Relaxed crystal structures

K2Cr3F9 (P1), relaxed in r2SCAN+U:
{"group": "P1", "cell": {"a": 5.784, "b": 5.742, "c": 7.021, "alpha": 89.44, "beta": 89.39, "gamma": 121}, "sites": [["Cr", "1a", 0, 0, 0], ["Cr", "1a", 0.678, 0.3303, 0.3249], ["Cr", "1a", 0.347, 0.6683, 0.6686], ["K", "1a", 0.0149, 0.0008, 0.4872], ["K", "1a", 0.6722, 0.3329, 0.8363], ["F", "1a", 0.3151, 0.1566, 0.1558], ["F", "1a", 0.8335, 0.1626, 0.1572], ["F", "1a", 0.8337, 0.6693, 0.1568], ["F", "1a", 0.6807, 0.8387, 0.8273], ["F", "1a", 0.1567, 0.85, 0.8323], ["F", "1a", 0.1639, 0.3216, 0.8307], ["F", "1a", 0.0267, 0.5054, 0.5137], ["F", "1a", 0.5326, 0.4845, 0.5036], ["F", "1a", 0.5274, 0.0095, 0.5074]]}

Rb2Cr3F9 (P1), relaxed in r2SCAN+U:
{"group": "P1", "cell": {"a": 5.867, "b": 5.793, "c": 7.134, "alpha": 88.98, "beta": 89.48, "gamma": 121.14}, "sites": [["Cr", "1a", 0, 0, 0], ["Cr", "1a", 0.6818, 0.329, 0.3221], ["Cr", "1a", 0.3511, 0.6685, 0.6685], ["Rb", "1a", 0.019, 0.001, 0.4869], ["Rb", "1a", 0.6729, 0.3324, 0.8345], ["F", "1a", 0.3109, 0.1543, 0.1495], ["F", "1a", 0.837, 0.16, 0.1567], ["F", "1a", 0.8364, 0.6706, 0.155], ["F", "1a", 0.6807, 0.8387, 0.8316], ["F", "1a", 0.1533, 0.8517, 0.838], ["F", "1a", 0.1652, 0.3235, 0.8338], ["F", "1a", 0.0367, 0.5083, 0.5137], ["F", "1a", 0.5365, 0.4832, 0.4942], ["F", "1a", 0.5283, 0.0057, 0.5037]]}

Tl2Cr3F9 (P1), relaxed in r2SCAN+U:
{"group": "P1", "cell": {"a": 5.942, "b": 5.795, "c": 7.191, "alpha": 88.09, "beta": 89.49, "gamma": 121.72}, "sites": [["Cr", "1a", 0, 0, 0], ["Cr", "1a", 0.6893, 0.3262, 0.3196], ["Cr", "1a", 0.3599, 0.6696, 0.67], ["Tl", "1a", 0.0306, 0.0034, 0.484], ["Tl", "1a", 0.6762, 0.3332, 0.8284], ["F", "1a", 0.304, 0.1492, 0.1478], ["F", "1a", 0.8404, 0.1561, 0.1553], ["F", "1a", 0.8359, 0.6671, 0.1529], ["F", "1a", 0.6832, 0.8408, 0.8369], ["F", "1a", 0.1508, 0.8552, 0.8413], ["F", "1a", 0.1685, 0.3302, 0.8401], ["F", "1a", 0.0498, 0.5095, 0.5154], ["F", "1a", 0.5448, 0.4781, 0.4901], ["F", "1a", 0.5392, 0.0012, 0.499]]}
